Relaxed structures: amorphous SiO2/HfO2 with an oxide layer of 50% C and 50% Cs

Each slab has the added oxide between SiO2 below and HfO2 above. Learned potentials melted, quenched and relaxed it. DFT then relaxed only its middle, for up to 12 steps.

A slab (C4Cs4Hf24O106Si24), relaxed in r2SCAN:
162
Lattice="10.5 0 0 0 10.5 0 0 0 31" pbc="T T F"
O 1.194 2.421 5.461
O 9.444 0.815 5.82
O 1.853 4.984 5.843
O 3.773 2.955 5.886
O 1.628 7.661 5.938
O 5.391 8.342 6.094
O 7.312 9.922 6.119
O 5.031 0.62 6.234
Si 2.246 3.444 6.178
O 3.962 6.274 6.164
O 1.341 10.381 6.239
Si 0.433 1.247 6.282
O 9.752 8.802 6.409
Si 2.404 6.354 6.533
O 6.418 5.698 6.665
Si 0.856 8.887 6.677
Si 5.823 9.786 6.708
Si 8.786 10.09 6.672
Si 4.861 2.137 6.793
O 6.269 3.005 6.805
Si 5.295 6.881 6.808
Si 6.443 4.4 7.657
O 0.125 1.775 7.786
O 2.088 3.343 7.777
O 2.34 6.485 8.162
O 4.353 1.982 8.344
O 1.108 8.76 8.274
O 5.719 9.681 8.337
O 8.699 10.322 8.287
O 5.27 7.155 8.41
O 5.158 4.375 8.653
O 7.704 4.504 8.688
Si 0.986 2.712 8.766
Si 1.553 7.498 9.176
Si 5.941 8.342 9.265
O 0.121 3.906 9.413
O 7.573 8.212 9.425
Si 4.443 3.16 9.457
O 0.293 6.629 9.668
Si 8.402 9.599 9.693
O 1.535 1.72 9.902
O 3.08 3.822 10.018
Si 7.718 4.61 10.322
Si 0.078 5.205 10.376
O 2.35 8.089 10.452
O 9.778 9.44 10.54
O 5.245 8.353 10.703
O 7.412 10.446 10.684
O 5.193 2.539 10.772
O 9.057 5.297 10.913
O 6.388 5.399 10.854
O 7.693 3.123 10.996
O 2.704 0.083 11.512
Si 1.758 1.395 11.461
Si 2.636 4.176 11.543
O 1.231 4.999 11.507
Si 2.394 9.006 11.802
Si 6.391 2.699 11.872
Si 10.179 9.947 12.04
O 0.308 0.953 12.071
O 3.859 5.074 12.078
O 2.329 2.716 12.232
Si 5.462 5.3 12.219
Si 5.18 8.221 12.32
Si 7.285 10.405 12.31
O 0.906 8.98 12.522
O 6.745 1.377 12.727
O 3.629 8.493 12.714
O 6.015 3.919 12.893
O 5.635 6.766 12.874
O 6.228 9.325 12.886
O 8.78 10.044 12.882
Cs 9.837 3.208 14.182
O 2.779 1.452 15.332
O 2.662 5.743 15.276
O 7.759 4.451 15.823
O 3.92 7.586 15.883
C 3.284 6.516 16.033
C 2.478 0.728 16.213
Cs 4.851 3.672 16.454
O 0.531 3.639 16.558
Cs 0.2 6.814 16.872
C 8.051 4.305 17.038
O 2.223 10.373 16.954
Cs 5.638 9.517 17.149
O 3.138 5.982 17.463
O 8.041 3.128 17.577
O 2.149 2.648 17.718
C 0.968 3.213 17.67
O 8.391 5.375 17.726
O 0.254 3.316 18.768
O 4.704 3.594 19.138
O 4.24 0.644 19.294
O 9.461 0.665 19.34
O 1.695 7.837 19.341
O 6.926 7.882 19.338
O 9.433 7.884 19.339
O 4.248 8.015 19.276
O 6.979 0.688 19.36
Hf 3.049 6.251 19.392
O 1.747 0.668 19.543
Hf 8.224 2.388 19.604
Hf 8.105 6.169 19.643
Hf 3.068 2.428 19.709
O 7.314 4.28 19.751
O 2.298 4.386 19.763
Hf 8.324 9.536 19.883
Hf 2.999 9.555 19.89
O 9.812 5.777 20.616
O 4.578 5.939 20.735
Hf 5.606 4.113 20.839
Hf 0.31 0.819 20.907
Hf 5.585 0.751 20.921
Hf 0.628 4.235 20.886
Hf 0.372 7.72 20.906
Hf 5.584 7.78 20.9
O 9.688 2.641 20.987
O 4.409 2.409 21.304
O 6.973 2.374 21.311
O 4.429 9.524 21.304
O 9.71 9.519 21.286
O 1.72 2.459 21.369
O 1.69 6.138 21.385
O 7.029 6.218 21.38
O 1.691 9.421 21.417
O 6.958 9.512 21.387
O 0.561 0.765 23.041
O 5.81 0.762 23.042
O 0.562 4.263 23.043
O 5.812 4.262 23.044
O 0.56 7.765 23.042
O 5.811 7.765 23.043
O 3.089 0.756 23.238
O 8.339 0.756 23.238
O 3.09 4.256 23.239
O 8.339 4.257 23.24
O 3.089 7.755 23.238
O 8.34 7.755 23.241
Hf 1.976 2.506 23.527
Hf 7.226 2.506 23.526
Hf 1.977 6.006 23.527
Hf 7.227 6.008 23.528
Hf 1.977 9.506 23.525
Hf 7.226 9.506 23.527
Hf 4.562 0.754 24.627
Hf 9.812 0.756 24.627
Hf 4.562 4.255 24.629
Hf 9.813 4.257 24.628
Hf 4.561 7.755 24.628
Hf 9.813 7.756 24.627
O 0.608 2.511 25
O 5.858 2.508 24.999
O 0.608 6.011 24.997
O 5.857 6.01 25
O 0.608 9.511 24.998
O 5.857 9.511 25
O 3.417 2.505 25.053
O 8.667 2.506 25.051
O 3.416 6.005 25.053
O 8.667 6.006 25.055
O 3.417 9.505 25.051
O 8.668 9.506 25.052

A slab (C4Cs4Hf24O106Si24), relaxed in r2SCAN:
162
Lattice="10.5 0 0 0 10.5 0 0 0 30" pbc="T T F"
O 4.05 3.231 5.03
O 6.595 4.036 5.103
O 1.349 4.02 5.282
O 7.47 6.649 5.293
O 6.12 1.372 5.44
O 5.039 7.69 5.448
O 3.249 5.728 5.513
Si 5.555 2.891 5.615
O 6.96 9.418 5.65
O 9.084 4.483 5.701
Si 2.902 4.169 5.763
Si 7.578 5.099 5.867
Si 6.583 7.89 5.929
O 8.576 0.774 6.121
Si 0.034 3.964 6.267
Si 3.808 7.034 6.277
Si 7.029 0.372 6.376
O 2.605 8.134 6.387
O 0.534 10.145 6.619
O 0.008 2.388 6.655
Si 9.966 0.881 6.931
O 5.448 2.96 7.221
Si 1.488 8.949 7.272
O 2.979 3.756 7.354
O 6.995 5.216 7.402
O 0.316 5.029 7.458
O 6.71 7.757 7.554
O 4.504 6.445 7.651
O 0.514 7.755 7.828
O 6.599 0.377 8
Si 6.077 6.374 8.121
Si 4.164 3.02 8.178
O 2.411 9.719 8.358
O 9.461 0.794 8.461
Si 0.559 6.25 8.469
O 3.743 1.508 8.586
O 1.288 1.628 8.832
O 2.133 6.105 8.908
Si 2.51 0.635 9.121
Si 6.437 1.056 9.52
Si 10.319 1.706 9.508
O 6.004 2.683 9.55
O 4.041 4.107 9.548
O 9.874 3.257 9.561
O 6.109 5.648 9.596
O 10.165 5.886 9.789
Si 2.797 5.218 10.074
O 5.379 0.1 10.325
Si 5.689 4.192 10.313
O 9.058 8.608 10.374
O 7.752 0.997 10.502
Si 10.438 4.438 10.541
O 2.556 0.339 10.677
O 1.587 4.315 10.685
O 0.018 1.16 10.986
O 3.601 6.152 11.064
C 8.761 7.94 11.337
O 5.124 8.306 11.654
O 5.757 4.136 11.837
O 2.51 8.421 11.81
Si 5.306 9.91 11.815
O 9.706 4.314 11.943
Si 2.561 10.007 12.04
Si 7.856 0.89 12.141
Si 3.787 7.389 12.137
O 8.444 7.29 12.295
O 6.58 0.007 12.629
Si 0.035 0.874 12.573
O 9.139 0.046 12.718
O 4.003 10.406 12.688
O 8.009 2.371 12.771
O 1.327 10.487 12.973
Si 9.276 3.373 13.255
O 0.018 2.256 13.391
O 3.803 6.928 13.616
Cs 6.253 5.578 14.374
O 9.009 4.258 14.493
Cs 5.777 1.577 15.347
Cs 9.673 6.9 15.271
O 7.254 8.078 15.405
Cs 2.985 8.469 15.736
O 5.468 9.412 15.801
O 1.838 5.054 16.032
C 6.66 8.987 16.037
C 1.822 3.963 16.411
O 1.827 2.862 16.767
O 7.318 9.634 16.994
O 7.474 3.219 17.062
O 7.753 5.472 17.193
C 7.971 4.271 17.531
O 8.658 4.095 18.669
O 5.889 0.943 18.777
O 0.691 7.873 18.842
O 5.892 7.863 18.766
O 0.69 0.86 18.892
O 3.133 0.857 18.903
O 0.748 4.419 18.875
O 3.216 4.412 18.911
O 3.135 7.886 18.898
O 8.405 7.878 18.935
O 8.397 0.891 18.953
O 6.108 4.401 19.032
Hf 7.138 9.656 19.017
Hf 7.08 2.514 19.238
Hf 7.053 6.29 19.181
Hf 1.881 2.607 19.27
Hf 1.885 6.141 19.338
Hf 1.839 9.637 19.322
Hf 4.539 0.868 20.367
Hf 9.761 0.86 20.402
Hf 4.594 4.394 20.411
Hf 9.833 4.371 20.422
Hf 4.546 7.922 20.367
Hf 9.761 7.896 20.39
O 5.664 9.642 20.534
O 0.422 2.639 20.679
O 5.638 2.589 20.691
O 0.419 6.13 20.717
O 5.637 6.207 20.673
O 0.424 9.612 20.714
O 8.388 2.695 20.844
O 8.382 6.022 20.76
O 8.409 9.626 20.825
O 3.123 2.629 20.855
O 3.133 6.138 20.885
O 3.135 9.63 20.875
O 4.292 0.882 22.535
O 9.54 0.883 22.529
O 4.289 4.378 22.536
O 9.539 4.38 22.531
O 4.287 7.877 22.53
O 9.536 7.878 22.524
O 1.762 0.881 22.729
O 7.009 0.878 22.726
O 1.759 4.379 22.73
O 7.008 4.377 22.729
O 1.756 7.88 22.719
O 7.007 7.878 22.718
Hf 2.876 2.631 23.02
Hf 8.125 2.628 23.013
Hf 2.873 6.131 23.014
Hf 8.123 6.129 23.008
Hf 2.873 9.628 23.011
Hf 8.123 9.628 23.006
Hf 0.286 0.878 24.116
Hf 5.537 0.876 24.12
Hf 0.284 4.379 24.119
Hf 5.537 4.377 24.121
Hf 0.284 7.879 24.111
Hf 5.536 7.876 24.114
O 1.43 2.63 24.543
O 4.239 2.631 24.5
O 6.681 2.626 24.54
O 9.487 2.631 24.491
O 1.429 6.132 24.537
O 4.237 6.132 24.491
O 6.681 6.129 24.535
O 9.486 6.134 24.487
O 1.431 9.626 24.536
O 4.239 9.627 24.486
O 6.682 9.624 24.536
O 9.488 9.63 24.481

A slab (C4Cs4Hf24O106Si24), relaxed in r2SCAN:
162
Lattice="10.5 0 0 0 10.5 0 0 0 30" pbc="T T F"
O 5.556 5.339 5.063
O 2.915 6.08 5.09
O 3.831 10.454 5.103
O 4.749 7.971 5.184
O 6.627 9.704 5.206
O 1.243 9.675 5.337
O 7.293 3.114 5.615
Si 4.431 6.442 5.569
O 9.223 9.119 5.605
Si 5.069 9.499 5.642
O 1.045 4.351 5.724
O 0.517 7.113 5.722
Si 2.395 0.167 5.901
O 1.891 1.73 5.956
O 9.864 2.401 6.027
Si 1.555 5.878 5.979
Si 6.113 4.17 6.061
Si 0.204 8.68 6.114
Si 7.862 9.688 6.283
Si 0.844 2.901 6.46
O 4.822 3.277 6.534
Si 8.362 2.306 6.593
O 8.015 0.734 6.772
O 4.457 6.346 7.183
O 5.171 9.845 7.241
O 6.718 4.893 7.4
O 2.683 10.059 7.387
O 7.599 8.615 7.498
O 1.917 5.953 7.561
O 0.293 8.938 7.721
Si 4.509 2.993 8.113
O 8.348 3.036 8.064
O 0.941 3.118 8.074
Si 3.371 5.82 8.245
Si 4.021 10.445 8.223
O 3.85 1.557 8.312
Si 7.117 3.914 8.644
O 3.652 4.265 8.663
O 5.901 2.904 8.952
Si 7.535 8.605 9.129
Si 0.614 8.693 9.292
O 3.473 6.823 9.459
Si 0.481 2.817 9.635
O 0.629 7.088 9.633
O 6.314 7.603 9.613
O 7.691 10.191 9.566
O 4.4 9.873 9.675
O 9.631 1.866 9.76
O 7.21 4.968 9.902
O 2.033 9.173 9.872
O 8.729 7.815 9.955
O 10.202 9.84 9.973
Si 9.032 0.408 10.238
O 0.376 4.358 10.208
O 1.52 1.965 10.555
Si 6.49 6.289 10.597
Si 0.713 5.868 10.72
Si 3.301 9.475 10.8
Si 3.591 6.634 11.051
O 5.038 5.899 11.248
O 2.184 5.92 11.46
Si 8.896 7.407 11.548
O 3.675 8.143 11.662
O 3.086 0.234 11.774
O 8.683 0.561 11.811
O 10.05 6.284 11.772
O 7.447 6.711 11.854
Si 1.736 1.126 11.952
O 0.627 0.04 12.407
O 9.257 8.623 12.526
O 3.424 3.568 12.576
Si 9.586 10.223 12.919
O 1.79 2.157 13.198
C 2.414 3.438 13.269
Cs 6.081 3.493 13.533
O 1.84 4.205 14.052
O 9.341 0.034 14.421
O 8.475 6.073 14.486
C 7.762 6.983 14.632
Cs 1.278 6.908 14.769
O 7.059 7.895 14.757
O 4.063 6.168 15.489
O 5.304 1.873 15.796
Cs 0.772 1.968 15.961
O 6.069 5.35 16.058
C 4.97 6.071 16.295
Cs 7.57 10.331 16.643
C 4.55 1.659 16.744
O 4.329 0.416 17.163
O 3.919 2.619 17.39
O 8.696 6.608 17.357
O 8.639 3.51 17.495
Hf 7.484 5.066 17.547
O 4.99 6.697 17.451
O 0.586 8.231 18.844
O 5.958 4.537 18.911
O 0.321 1.902 18.967
O 0.463 5.04 19.026
O 5.737 1.588 19.087
Hf 9.762 6.812 19.061
O 5.771 8.654 19.073
Hf 4.511 10.339 19.122
O 3.406 5.117 19.175
Hf 9.663 3.45 19.293
Hf 4.246 3.204 19.351
Hf 4.329 6.984 19.403
O 3.224 8.78 19.392
O 8.377 5.23 19.5
O 3.153 1.151 19.704
O 8.445 7.645 20.238
O 7.978 10.418 20.286
Hf 1.433 1.636 20.59
O 8.08 3.038 20.564
Hf 1.802 5.105 20.609
Hf 1.522 8.452 20.551
Hf 6.879 1.453 20.695
Hf 6.853 4.816 20.684
Hf 6.983 8.743 20.661
O 2.753 3.31 20.753
O 5.721 6.664 20.933
O 2.879 6.843 20.877
O 5.5 3.289 21.125
O 0.259 3.381 21.134
O 0.345 6.753 21.077
O 0.734 10.272 21.096
O 5.439 10.347 21.118
O 1.486 1.539 22.767
O 6.735 1.539 22.765
O 1.487 5.04 22.77
O 6.737 5.041 22.767
O 1.49 8.534 22.772
O 6.737 8.537 22.768
O 4.209 1.547 22.961
O 9.458 1.538 22.96
O 4.207 5.05 22.963
O 9.459 5.042 22.963
O 4.209 8.545 22.963
O 9.461 8.539 22.963
Hf 5.324 3.298 23.249
Hf 5.324 10.295 23.249
Hf 0.074 3.291 23.25
Hf 0.078 6.791 23.255
Hf 5.326 6.796 23.252
Hf 0.075 10.29 23.25
Hf 7.986 1.539 24.35
Hf 2.739 1.546 24.351
Hf 2.738 5.046 24.355
Hf 7.989 5.04 24.352
Hf 2.741 8.543 24.356
Hf 7.99 8.539 24.352
O 1.442 3.296 24.725
O 6.692 3.294 24.724
O 1.447 6.79 24.731
O 6.697 6.791 24.726
O 1.443 10.296 24.725
O 6.691 10.293 24.724
O 3.885 3.297 24.776
O 9.134 3.288 24.773
O 3.89 6.798 24.782
O 9.139 6.791 24.78
O 3.885 10.297 24.774
O 9.134 10.289 24.774

A slab (C4Cs4Hf24O106Si24), relaxed in r2SCAN:
162
Lattice="10.5 0 0 0 10.5 0 0 0 30" pbc="T T F"
O 7.792 6.409 5.111
O 9.318 0.576 5.225
O 5.131 6.697 5.219
O 0.735 9.336 5.249
O 4.4 3.028 5.302
O 6.5 4.325 5.264
O 9.634 3.344 5.395
O 1.735 3.892 5.487
O 2.828 7.731 5.508
O 7.236 1.981 5.55
O 10.344 5.91 5.602
Si 6.416 5.857 5.686
Si 8.843 1.992 5.885
Si 5.953 2.95 5.866
O 9.013 8.357 5.865
Si 0.259 4.372 6.006
Si 9.833 9.723 5.961
Si 9.035 6.769 6.067
Si 2.049 9.017 6.106
Si 3.193 3.701 6.215
O 2.794 10.474 6.214
Si 3.943 6.858 6.322
O 3.531 5.275 6.696
O 3.059 2.506 7.337
O 6.294 5.914 7.315
O 9.304 1.963 7.454
O 5.747 2.725 7.455
Si 2.815 0.906 7.566
O 0.318 4.396 7.633
O 8.743 6.346 7.639
O 4.352 7.884 7.558
O 1.593 8.544 7.589
O 9.842 10.011 7.561
Si 10.226 0.905 8.288
O 1.346 0.961 8.257
Si 7.461 5.685 8.417
O 3.918 0.04 8.452
O 7.516 4.09 8.734
Si 4.297 8.963 8.811
Si 6.286 3.031 8.927
O 1.565 6.363 9.001
Si 0.647 5.032 9.065
Si 1.644 7.978 9.087
O 5.711 8.95 9.599
O 6.865 1.755 9.743
O 3.068 8.414 9.744
O 9.809 1.1 9.816
O 4.97 3.538 9.755
O 7.031 6.325 9.828
O 1.419 3.862 9.881
O 0.415 8.634 9.884
O 9.843 5.452 9.959
O 8.319 8.877 10.475
Si 6.73 8.952 10.875
Si 9.83 8.751 11.07
Si 6.877 1.459 11.345
Si 9.909 1.183 11.421
Si 4.77 3.678 11.369
Si 6.777 6.105 11.448
Si 1.477 3.601 11.473
Si 9.778 5.756 11.566
O 6.51 10.396 11.623
O 5.506 5.103 11.69
O 0.657 2.199 11.838
O 3.136 3.593 11.8
O 6.46 7.665 11.849
O 8.417 1.708 11.913
O 10.032 7.348 11.912
O 10.147 10.13 11.906
O 5.723 2.455 12.001
O 8.219 5.497 12.008
O 0.521 4.808 12.158
O 6.253 5.953 14.124
C 5.226 6.462 14.606
O 4.802 7.621 14.639
O 10.412 0.181 15.018
O 4.311 5.493 15.233
Cs 1.93 7.979 15.213
Cs 7.18 2.232 15.688
Cs 1.498 2.511 15.732
O 4.438 3.328 15.704
O 0.071 5.375 15.767
C 4.87 4.462 15.921
Cs 8.015 7.156 15.969
C 9.889 0.028 16.144
O 9.739 9.344 16.698
O 5.807 4.755 16.76
O 9.479 0.988 16.919
C 0.602 5.535 16.866
O 1.865 5.303 17.074
O 10.415 5.993 17.891
O 7.462 0.648 18.64
O 0.905 0.741 18.645
O 4.164 0.647 18.711
O 4.136 3.388 18.707
O 7.69 3.393 18.689
O 4.18 5.881 18.707
O 7.635 5.892 18.684
O 7.613 8.688 18.693
Hf 9.375 10.044 18.719
O 0.624 3.606 18.795
O 0.76 8.73 18.763
O 4.144 8.672 18.759
Hf 2.547 4.64 18.961
Hf 5.9 4.749 18.956
Hf 9.281 4.654 19.098
Hf 2.441 10.017 19.193
Hf 5.868 9.976 19.162
O 9.424 0.976 20.221
Hf 7.634 2.025 20.201
Hf 0.685 2.08 20.196
O 2.19 6.207 20.17
Hf 4.128 7.28 20.195
Hf 7.659 7.337 20.192
Hf 4.169 2.067 20.254
Hf 0.587 7.473 20.276
O 5.905 6.204 20.444
O 9.482 6.188 20.39
O 2.436 0.928 20.626
O 5.886 0.905 20.594
O 5.904 3.459 20.63
O 9.379 8.756 20.625
O 9.359 3.438 20.725
O 2.433 3.455 20.677
O 2.411 8.686 20.749
O 5.904 8.687 20.707
O 0.648 2.304 22.367
O 4.146 2.305 22.367
O 7.647 2.305 22.369
O 0.648 7.555 22.359
O 4.149 7.556 22.359
O 7.65 7.556 22.361
O 0.649 4.831 22.557
O 4.145 4.83 22.554
O 7.647 4.832 22.557
O 0.648 10.082 22.557
O 4.153 10.084 22.556
O 7.651 10.085 22.553
Hf 2.397 3.713 22.849
Hf 5.896 3.716 22.847
Hf 9.397 3.716 22.848
Hf 2.401 8.968 22.84
Hf 5.901 8.968 22.84
Hf 9.399 8.967 22.843
Hf 0.649 6.303 23.945
Hf 4.147 6.304 23.943
Hf 7.648 6.304 23.945
Hf 0.649 1.051 23.951
Hf 4.151 1.051 23.95
Hf 7.65 1.052 23.951
O 2.396 2.344 24.325
O 5.894 2.348 24.323
O 9.4 2.346 24.323
O 2.397 7.596 24.312
O 5.899 7.599 24.314
O 9.401 7.597 24.317
O 2.399 5.154 24.374
O 5.896 5.158 24.369
O 9.397 5.156 24.372
O 2.401 10.402 24.37
O 5.903 10.404 24.372
O 9.397 10.403 24.375

A slab (C4Cs4Hf24O106Si24), relaxed in r2SCAN:
162
Lattice="10.5 0 0 0 10.5 0 0 0 30" pbc="T T F"
O 3.676 7.601 5.064
O 3.082 10.198 5.197
O 5.307 5.463 5.279
O 2.122 2.226 5.36
O 2.661 4.949 5.354
O 0.123 4.007 5.556
O 5.762 9.239 5.571
Si 3.829 6.07 5.661
Si 4.127 9.036 5.743
O 0.396 0.261 5.788
O 7.866 4.524 5.813
O 7.292 7.121 5.804
Si 1.979 0.696 5.936
O 8.884 2.026 5.913
Si 1.704 3.715 5.917
O 8.358 9.813 5.867
Si 9.169 3.607 6.238
Si 6.698 5.622 6.16
Si 7.172 8.71 6.237
Si 9.377 0.523 6.366
O 3.804 6.419 7.244
O 4.008 9.13 7.359
O 2.336 0.606 7.531
O 1.901 3.538 7.52
O 6.119 5.39 7.712
O 9.402 3.874 7.823
O 7.287 8.563 7.87
O 9.405 0.626 7.993
O 8.967 6.445 8.107
Si 4.685 5.792 8.435
Si 3.455 10.267 8.355
Si 9.754 5.168 8.728
O 0.86 5.498 8.78
Si 8.414 7.812 8.781
O 4.608 0.813 8.878
Si 2.062 4.396 8.871
O 3.69 4.627 8.94
O 9.73 8.737 8.95
Si 9.624 10.303 9.352
O 2.86 9.465 9.629
O 4.902 6.774 9.679
O 0.438 0.31 10.139
O 9.284 4.826 10.225
O 7.745 7.425 10.194
O 1.855 3.806 10.362
O 8.389 10.375 10.415
Si 4.885 1.265 10.455
O 6.36 1.793 10.778
O 3.895 2.455 10.93
Si 3.287 9.417 11.187
Si 4.564 6.639 11.262
Si 3.112 3.765 11.417
O 4.564 10.413 11.353
O 3.899 5.195 11.583
Si 0.69 0.29 11.742
O 0.662 7.212 11.744
O 3.616 7.903 11.669
Si 8.999 4.619 11.793
Si 7.48 7.234 11.776
O 8.011 3.389 12.015
Si 8.404 10.111 12.026
O 5.955 6.781 12.051
O 2.063 10.004 12.081
O 0.638 1.802 12.242
Si 6.886 2.227 12.306
O 8.43 6.049 12.362
O 7.744 8.688 12.453
O 9.977 9.992 12.475
O 10.359 4.324 12.642
O 7.715 0.844 12.784
O 2.419 3.576 12.875
C 0.569 7.338 12.893
Si 0.874 3.147 13.086
O 5.801 2.603 13.353
O 0.48 7.462 14.046
O 0.582 2.689 14.628
Cs 5.296 10.45 14.887
Cs 4.512 4.67 15.197
O 6.402 7.007 15.177
O 1.452 4.562 15.513
C 0.988 3.442 15.716
Cs 8.971 5.529 15.93
Cs 10.17 10.445 16
O 2.605 0.582 16.072
C 6.343 7.609 16.279
O 0.759 2.844 16.796
O 5.177 7.89 16.809
O 7.481 7.982 16.85
O 4.079 1.939 17.043
C 2.997 1.208 17.052
O 2.347 1.172 18.217
O 9.657 1.438 18.648
O 2.707 6.607 18.615
O 9.82 6.693 18.606
O 6.391 1.462 18.681
O 6.317 3.946 18.68
O 9.668 3.94 18.735
O 6.3 6.667 18.748
O 2.751 9.091 18.705
O 9.831 9.173 18.683
O 2.797 3.726 18.795
O 6.249 9.187 18.841
Hf 4.553 7.857 18.925
Hf 0.903 2.698 18.951
Hf 4.679 2.715 18.953
Hf 7.987 7.905 18.969
Hf 1.039 7.81 19.105
Hf 8.025 2.605 19.189
Hf 9.763 0.03 20.192
Hf 6.246 0.054 20.224
O 4.386 1.172 20.194
Hf 2.782 5.251 20.182
Hf 6.275 5.328 20.236
Hf 9.755 5.334 20.218
Hf 2.73 10.45 20.185
O 1.054 1.182 20.34
O 4.486 6.422 20.415
O 1.026 6.424 20.532
O 8.055 6.455 20.457
O 8.031 1.186 20.594
O 0.968 3.91 20.627
O 8.052 9.172 20.635
O 4.576 3.908 20.662
O 7.995 3.927 20.717
O 1.016 9.14 20.678
O 4.474 9.159 20.659
O 2.765 5.059 22.348
O 6.267 5.061 22.349
O 2.763 10.307 22.343
O 6.263 10.31 22.338
O 9.754 10.309 22.34
O 9.756 5.06 22.351
O 2.768 2.53 22.536
O 6.264 2.533 22.542
O 9.762 2.533 22.539
O 2.766 7.78 22.539
O 6.269 7.779 22.542
O 9.765 7.779 22.539
Hf 1.016 3.646 22.828
Hf 4.516 3.646 22.83
Hf 8.014 3.65 22.833
Hf 1.015 8.894 22.825
Hf 4.518 8.893 22.823
Hf 8.015 8.895 22.823
Hf 2.765 1.057 23.926
Hf 6.264 1.055 23.926
Hf 9.762 1.059 23.925
Hf 2.767 6.309 23.931
Hf 6.267 6.308 23.936
Hf 9.765 6.31 23.935
O 1.016 2.203 24.349
O 1.017 5.012 24.303
O 4.516 5.012 24.305
O 8.013 5.013 24.313
O 1.008 10.262 24.296
O 4.517 10.26 24.296
O 8.01 10.262 24.297
O 4.513 2.202 24.355
O 8.014 2.204 24.355
O 1.016 7.455 24.354
O 4.516 7.454 24.353
O 8.018 7.457 24.358

A slab (C4Cs4Hf24O106Si24), relaxed in r2SCAN:
162
Lattice="10.5 0 0 0 10.5 0 0 0 30" pbc="T T F"
O 2.317 4.683 5.013
O 4.77 3.497 5.207
O 10.159 4.002 5.176
O 4.715 6.122 5.284
O 7.372 3.883 5.565
Si 3.841 4.795 5.606
O 1.594 2.268 5.787
Si 1.159 3.825 5.802
O 6.919 7.622 5.817
O 6.469 1.469 6.039
Si 6.066 3.047 6.09
Si 8.874 3.632 6.127
O 2.811 0.039 6.159
O 8.157 9.908 6.16
Si 5.41 7.195 6.294
O 8.982 2.022 6.421
O 4.389 8.449 6.362
O 9.612 7.793 6.574
Si 7.846 0.887 6.716
Si 8.081 8.376 6.701
Si 2.26 1.358 6.936
Si 3.17 9.232 7.053
O 3.602 4.779 7.205
O 1.856 8.238 7.219
O 1.033 4.197 7.388
O 8.996 4.578 7.45
O 3.384 2.216 7.748
O 5.712 3.369 7.662
Si 0.318 7.854 7.695
O 5.585 6.609 7.809
O 1.217 0.791 8.039
Si 4.162 3.597 8.147
O 7.768 0.681 8.302
Si 10.361 4.846 8.303
O 7.567 8.204 8.261
O 3.718 9.927 8.429
O 0.245 6.421 8.468
O 10.392 9.069 8.671
Si 6.315 7.403 9.002
Si 0.593 10.431 9.243
O 5.633 0.882 9.62
O 4.121 4.359 9.578
Si 7.211 1.248 9.7
O 5.554 8.625 9.693
Si 4.725 10.017 9.736
O 10.005 0.939 9.84
O 7.713 2.812 9.8
O 10.054 4.222 9.765
O 6.285 6.144 10.069
O 1.546 10.023 10.472
Si 5.139 5.099 10.623
Si 8.835 3.597 10.689
O 7.846 0.525 11.046
O 4.152 10.064 11.219
Si 9.406 0.96 11.339
O 5.737 3.787 11.347
O 8.269 4.79 11.613
O 9.45 2.527 11.747
O 4.335 5.915 11.821
Cs 0.383 6.412 11.848
Si 1.37 10.03 12.133
O 10.287 0.089 12.348
Si 4.051 0.224 12.726
O 2.438 0.626 12.741
O 4.919 1.632 12.669
Si 5.546 3.062 12.786
O 1.543 8.645 12.806
Si 7.794 4.72 13.206
Si 4.904 5.63 13.335
O 6.524 5.81 13.304
O 7.039 3.223 13.427
O 4.577 4.066 13.678
O 4.594 9.867 13.917
O 1.394 4.755 14.153
O 8.934 4.985 14.222
O 4.278 6.563 14.5
Cs 7.018 8.513 14.606
C 1.004 4.241 15.112
Cs 2.358 8.98 15.463
O 3.072 2.039 15.597
C 4.178 6.29 15.872
C 4.093 2.369 16.006
Cs 8.197 2.857 16.087
O 0.664 3.682 16.082
O 3.072 6.084 16.33
O 5.136 2.701 16.423
O 5.287 6.382 16.522
O 0.005 6.989 16.589
O 10 9.185 16.862
C 9.865 7.931 17.103
O 9.081 7.591 18.109
O 4.08 8.224 18.45
O 4.186 1.055 18.506
O 6.668 1.069 18.543
O 1.439 1.153 18.501
O 9.453 1.22 18.459
O 4.207 4.519 18.528
O 6.674 4.535 18.527
O 9.441 4.51 18.474
O 1.425 4.549 18.61
O 6.568 8.15 18.554
Hf 5.315 6.326 18.697
O 1.179 8.143 18.695
Hf 0.167 6.187 18.798
Hf 0.202 10.034 18.759
Hf 5.365 2.831 18.899
Hf 0.135 2.87 18.962
Hf 5.317 9.838 18.977
Hf 8.039 1.081 20
Hf 2.835 4.607 20.046
Hf 8.024 4.595 20.011
Hf 7.947 8.019 20.012
Hf 2.729 8.104 20.012
O 9.142 9.721 19.987
Hf 2.804 1.098 20.051
O 3.912 6.388 20.183
O 9.2 6.357 20.23
O 3.942 2.819 20.352
O 9.176 2.84 20.356
O 6.636 6.328 20.431
O 3.916 9.842 20.402
O 1.415 2.812 20.524
O 6.659 2.817 20.492
O 1.419 6.31 20.475
O 6.662 9.836 20.523
O 1.383 9.946 20.473
O 2.554 1.087 22.161
O 7.806 1.08 22.169
O 2.552 4.589 22.165
O 7.803 4.586 22.169
O 2.548 8.096 22.163
O 7.8 8.085 22.167
O 0.029 1.088 22.356
O 5.28 1.087 22.362
O 0.027 4.589 22.357
O 5.279 4.587 22.363
O 0.024 8.089 22.357
O 5.275 8.087 22.359
Hf 1.145 2.838 22.646
Hf 1.141 6.341 22.648
Hf 1.144 9.839 22.645
Hf 6.395 2.836 22.655
Hf 6.392 6.339 22.653
Hf 6.393 9.837 22.652
Hf 3.807 1.086 23.747
Hf 9.062 1.084 23.748
Hf 3.808 4.586 23.749
Hf 9.059 4.586 23.75
Hf 3.804 8.088 23.748
Hf 9.057 8.087 23.749
O 2.516 2.839 24.118
O 7.769 2.839 24.124
O 2.512 6.343 24.119
O 7.766 6.339 24.123
O 2.515 9.843 24.119
O 7.766 9.836 24.125
O 4.956 2.836 24.175
O 10.209 2.836 24.17
O 4.953 6.338 24.175
O 10.206 6.338 24.172
O 4.955 9.835 24.175
O 10.208 9.837 24.172
